Relaxed structures: P63/mmc Ti2AlN(0001) on P-3m1 Nd2O2Se(0001)

7 cells of Ti2AlN(0001) on 4 of Nd2O2Se(0001), with [1-540] along [11-20]; the film is strained by +1.4% and +1.4% in the plane and −0.7% along its normal. The learned potential PET-MAD placed the film on the substrate, for up to three pairs of terminations. DFT then relaxed up to 6 Å on each side of the interface, with the rest of the substrate held and the rest of the film rigid, and the same atoms of each slab alone.

The interface (14 Al, 14 N, 24 Nd, 24 O, 12 Se and 28 Ti atoms), relaxed in r2SCAN+rVV10:
116
Lattice="7.9811 0 0 -3.9906 6.9119 0 0 0 46.08" pbc="T T F"
O -0.001 2.302 6.573
O 3.989 2.302 6.573
O -1.997 5.758 6.573
O 1.994 5.758 6.573
Nd 1.993 1.152 7.15
Nd 5.983 1.152 7.15
Nd -0.002 4.608 7.15
Nd 3.988 4.608 7.15
Se -0.001 0.004 9.254
Se 3.99 0.004 9.254
Se -1.996 3.459 9.254
Se 1.994 3.459 9.254
Nd 0 2.304 11.36
Nd 3.991 2.304 11.36
Nd -1.995 5.76 11.36
Nd 1.995 5.76 11.36
O 1.995 1.152 11.964
O 5.986 1.152 11.964
O 0 4.608 11.964
O 3.991 4.608 11.964
O 0 2.304 13.728
O 3.991 2.304 13.728
O -1.995 5.76 13.728
O 1.995 5.76 13.728
Nd 1.995 1.152 14.333
Nd 5.986 1.152 14.333
Nd 0 4.608 14.333
Nd 3.991 4.608 14.333
Se 0 0 16.358
Se 3.991 0 16.358
Se -1.995 3.456 16.358
Se 1.995 3.456 16.358
Nd 0 2.304 18.383
Nd 3.991 2.304 18.383
Nd -1.995 5.76 18.383
Nd 1.995 5.76 18.383
O 1.995 1.152 18.988
O 5.986 1.152 18.988
O 0 4.608 18.988
O 3.991 4.608 18.988
O 0 2.304 20.752
O 3.991 2.304 20.752
O -1.995 5.76 20.752
O 1.995 5.76 20.752
Nd 2.002 1.141 21.354
Nd 5.991 1.167 21.352
Nd 0.007 4.614 21.359
Nd 3.979 4.611 21.355
Se 4.083 0.03 23.373
Se 1.982 3.365 23.384
Se -2.029 3.533 23.39
Se 3.992 6.908 23.445
Nd 4.043 2.317 25.321
Nd -0.13 2.372 25.341
Nd 2.005 5.557 25.337
Nd -1.827 5.907 25.331
O -0.034 4.62 26.013
O 2.819 0.992 26.876
O 5.845 2.196 26.901
O 3.424 4.085 26.874
Ti 0.039 4.69 27.985
Ti 4.641 0.769 28.123
Ti 2.31 2.683 28.131
Ti 5.124 3.751 28.148
Ti -0.608 1.737 28.235
Ti 2.939 5.63 28.206
Ti -2.216 6.757 28.218
N 6.295 0.404 29.313
N 1.162 1.435 29.327
N 4.032 2.401 29.277
N -1.099 3.414 29.276
N 1.73 4.374 29.264
N 4.613 5.371 29.328
N -0.519 6.337 29.261
Ti 0.613 3.078 30.422
Ti -1.659 5.024 30.419
Ti 1.158 6.021 30.409
Ti 0.037 0.099 30.455
Ti 2.893 1.086 30.457
Ti 5.733 2.072 30.459
Ti 3.45 4.043 30.453
Al 4.6 0.753 32.662
Al -0.53 1.74 32.662
Al 2.32 2.728 32.662
Al 5.17 3.715 32.662
Al 0.039 4.702 32.662
Al 2.89 5.69 32.662
Al -2.241 6.677 32.662
Ti 0.038 0.092 34.858
Ti 2.889 1.08 34.858
Ti 5.739 2.067 34.858
Ti 0.609 3.055 34.858
Ti 3.459 4.042 34.858
Ti -1.672 5.029 34.858
Ti 1.179 6.017 34.858
N 6.31 0.421 35.998
N 1.179 1.409 35.998
N 4.029 2.396 35.998
N -1.101 3.384 35.998
N 1.749 4.371 35.998
N 4.599 5.358 35.998
N -0.531 6.346 35.998
Ti 4.601 0.748 37.159
Ti -0.53 1.735 37.159
Ti 2.321 2.723 37.159
Ti 5.171 3.71 37.159
Ti 0.04 4.697 37.159
Ti 2.891 5.685 37.159
Ti -2.24 6.672 37.159
Al 0.046 0.087 39.377
Al 2.896 1.074 39.377
Al 5.747 2.062 39.377
Al 0.616 3.049 39.377
Al 3.466 4.036 39.377
Al -1.664 5.024 39.377
Al 1.186 6.011 39.377

The strained slab of P63/mmc Ti2AlN(0001) alone (14 Al, 14 N and 28 Ti atoms), relaxed in r2SCAN+rVV10:
56
Lattice="7.9811 0 0 -3.9906 6.9119 0 0 0 25.6" pbc="T T F"
Ti 4.609 0.769 7.189
Ti -0.521 1.756 7.189
Ti 2.329 2.744 7.189
Ti 5.179 3.731 7.189
Ti 0.049 4.718 7.189
Ti 2.899 5.705 7.189
Ti -2.231 6.693 7.189
N 6.329 0.436 8.3
N 1.198 1.423 8.3
N 4.049 2.411 8.3
N -1.082 3.398 8.3
N 1.768 4.386 8.3
N 4.619 5.373 8.3
N -0.512 6.361 8.3
Ti 0.064 0.107 9.454
Ti 2.915 1.095 9.454
Ti 5.765 2.082 9.454
Ti 0.634 3.069 9.454
Ti 3.485 4.057 9.454
Ti -1.646 5.044 9.454
Ti 1.204 6.032 9.454
Al 4.622 0.759 11.682
Al -0.508 1.747 11.682
Al 2.342 2.734 11.682
Al 5.192 3.721 11.682
Al 0.062 4.709 11.682
Al 2.912 5.696 11.682
Al -2.219 6.684 11.682
Ti 0.061 0.099 13.878
Ti 2.911 1.086 13.878
Ti 5.761 2.074 13.878
Ti 0.63 3.061 13.878
Ti 3.481 4.048 13.878
Ti -1.65 5.036 13.878
Ti 1.201 6.023 13.878
N 6.332 0.428 15.018
N 1.201 1.415 15.018
N 4.051 2.402 15.018
N -1.079 3.39 15.018
N 1.771 4.377 15.018
N 4.621 5.365 15.018
N -0.509 6.352 15.018
Ti 4.623 0.754 16.179
Ti -0.508 1.742 16.179
Ti 2.342 2.729 16.179
Ti 5.193 3.716 16.179
Ti 0.062 4.704 16.179
Ti 2.913 5.691 16.179
Ti -2.218 6.679 16.179
Al 0.068 0.093 18.397
Al 2.918 1.081 18.397
Al 5.768 2.068 18.397
Al 0.638 3.055 18.397
Al 3.488 4.043 18.397
Al -1.642 5.03 18.397
Al 1.208 6.018 18.397

The interface (14 Al, 14 N, 24 Nd, 24 O, 12 Se and 28 Ti atoms), relaxed in r2SCAN+rVV10:
116
Lattice="7.9811 0 0 -3.9906 6.9119 0 0 0 46.08" pbc="T T F"
O -0.001 2.302 6.508
O 3.989 2.302 6.508
O -1.997 5.758 6.508
O 1.994 5.758 6.508
Nd 1.993 1.152 7.085
Nd 5.983 1.152 7.085
Nd -0.002 4.608 7.085
Nd 3.988 4.608 7.085
Se -0.001 0.004 9.189
Se 3.99 0.004 9.189
Se -1.996 3.459 9.189
Se 1.994 3.459 9.189
Nd 0 2.304 11.295
Nd 3.991 2.304 11.295
Nd -1.995 5.76 11.295
Nd 1.995 5.76 11.295
O 1.995 1.152 11.9
O 5.986 1.152 11.9
O 0 4.608 11.9
O 3.991 4.608 11.9
O 0 2.304 13.664
O 3.991 2.304 13.664
O -1.995 5.76 13.664
O 1.995 5.76 13.664
Nd 1.995 1.152 14.269
Nd 5.986 1.152 14.269
Nd 0 4.608 14.269
Nd 3.991 4.608 14.269
Se 0 0 16.293
Se 3.991 0 16.293
Se -1.995 3.456 16.293
Se 1.995 3.456 16.293
Nd 0 2.304 18.318
Nd 3.991 2.304 18.318
Nd -1.995 5.76 18.318
Nd 1.995 5.76 18.318
O 1.995 1.152 18.923
O 5.986 1.152 18.923
O 0 4.608 18.923
O 3.991 4.608 18.923
O 0 2.304 20.687
O 3.991 2.304 20.687
O -1.995 5.76 20.687
O 1.995 5.76 20.687
Nd 1.994 1.152 21.3
Nd 5.984 1.152 21.292
Nd -0.002 4.609 21.3
Nd 3.99 4.607 21.299
Se 3.999 0.01 23.299
Se 7.964 0.003 23.299
Se 5.987 3.437 23.303
Se 1.992 3.45 23.439
Nd -1.999 5.755 25.167
Nd -0.033 2.278 25.443
Nd 4.014 2.282 25.449
Nd 1.997 5.786 25.442
O 5.979 1.147 25.669
O 1.575 0.793 26.283
O 4.491 4.427 26.28
O -0.1 5.162 26.28
Al 1.475 0.622 28.105
Al 4.705 4.419 28.104
Al -0.228 5.343 28.102
Al 1.982 3.465 28.212
Al 4.281 1.444 28.414
Al -0.922 2.505 28.402
Al 2.603 6.448 28.402
Ti -2.005 5.752 30.315
Ti -0.279 0.835 30.487
Ti 2.547 1.813 30.487
Ti 5.394 2.795 30.491
Ti 0.288 3.792 30.482
Ti 3.13 4.762 30.494
Ti 0.853 6.737 30.485
N 3.101 0.153 31.596
N 5.965 1.155 31.633
N 0.833 2.154 31.635
N 3.679 3.124 31.638
N -1.443 4.138 31.6
N 1.414 5.106 31.632
N 4.275 6.087 31.596
Ti 1.399 0.492 32.759
Ti 4.244 1.487 32.772
Ti -0.883 2.487 32.775
Ti 1.965 3.467 32.783
Ti 4.835 4.466 32.754
Ti -0.327 5.448 32.754
Ti 2.543 6.431 32.773
Al -0.306 0.827 34.984
Al 2.545 1.815 34.984
Al 5.395 2.802 34.984
Al 0.264 3.789 34.984
Al 3.115 4.777 34.984
Al -2.016 5.764 34.984
Al 0.834 6.752 34.984
Ti 1.402 0.498 37.203
Ti 4.253 1.485 37.203
Ti -0.878 2.473 37.203
Ti 1.972 3.46 37.203
Ti 4.823 4.447 37.203
Ti -0.308 5.435 37.203
Ti 2.542 6.422 37.203
N 3.111 0.171 38.33
N 5.962 1.158 38.33
N 0.831 2.146 38.33
N 3.681 3.133 38.33
N -1.45 4.12 38.33
N 1.401 5.108 38.33
N 4.251 6.095 38.33
Ti -0.309 0.826 39.461
Ti 2.542 1.813 39.461
Ti 5.392 2.801 39.461
Ti 0.261 3.788 39.461
Ti 3.112 4.776 39.461
Ti -2.019 5.763 39.461
Ti 0.831 6.75 39.461

The strained slab of P63/mmc Ti2AlN(0001) alone (14 Al, 14 N and 28 Ti atoms), relaxed in r2SCAN+rVV10:
56
Lattice="7.9811 0 0 -3.9906 6.9119 0 0 0 25.6" pbc="T T F"
Al 1.413 0.496 7.194
Al 4.263 1.483 7.193
Al -0.868 2.47 7.193
Al 1.982 3.458 7.193
Al 4.833 4.445 7.193
Al -0.298 5.432 7.193
Al 2.553 6.42 7.193
Ti -0.302 0.819 9.392
Ti 2.548 1.806 9.392
Ti 5.399 2.793 9.392
Ti 0.268 3.781 9.392
Ti 3.119 4.768 9.392
Ti -2.012 5.755 9.392
Ti 0.838 6.743 9.392
N 3.114 0.164 10.563
N 5.964 1.151 10.564
N 0.833 2.139 10.563
N 3.684 3.126 10.564
N -1.447 4.114 10.563
N 1.403 5.101 10.563
N 4.254 6.088 10.563
Ti 1.402 0.501 11.709
Ti 4.252 1.488 11.709
Ti -0.879 2.476 11.709
Ti 1.972 3.463 11.709
Ti 4.822 4.451 11.709
Ti -0.308 5.438 11.709
Ti 2.542 6.425 11.709
Al -0.304 0.82 13.92
Al 2.546 1.807 13.92
Al 5.397 2.794 13.92
Al 0.266 3.782 13.92
Al 3.117 4.769 13.92
Al -2.014 5.757 13.92
Al 0.836 6.744 13.92
Ti 1.404 0.49 16.139
Ti 4.255 1.478 16.139
Ti -0.876 2.465 16.139
Ti 1.974 3.452 16.139
Ti 4.825 4.44 16.139
Ti -0.306 5.427 16.139
Ti 2.544 6.415 16.139
N 3.113 0.163 17.265
N 5.963 1.151 17.265
N 0.833 2.138 17.265
N 3.683 3.125 17.265
N -1.448 4.113 17.265
N 1.403 5.1 17.265
N 4.253 6.088 17.265
Ti -0.307 0.818 18.397
Ti 2.544 1.806 18.397
Ti 5.394 2.793 18.397
Ti 0.263 3.781 18.397
Ti 3.114 4.768 18.397
Ti -2.017 5.755 18.397
Ti 0.833 6.743 18.397
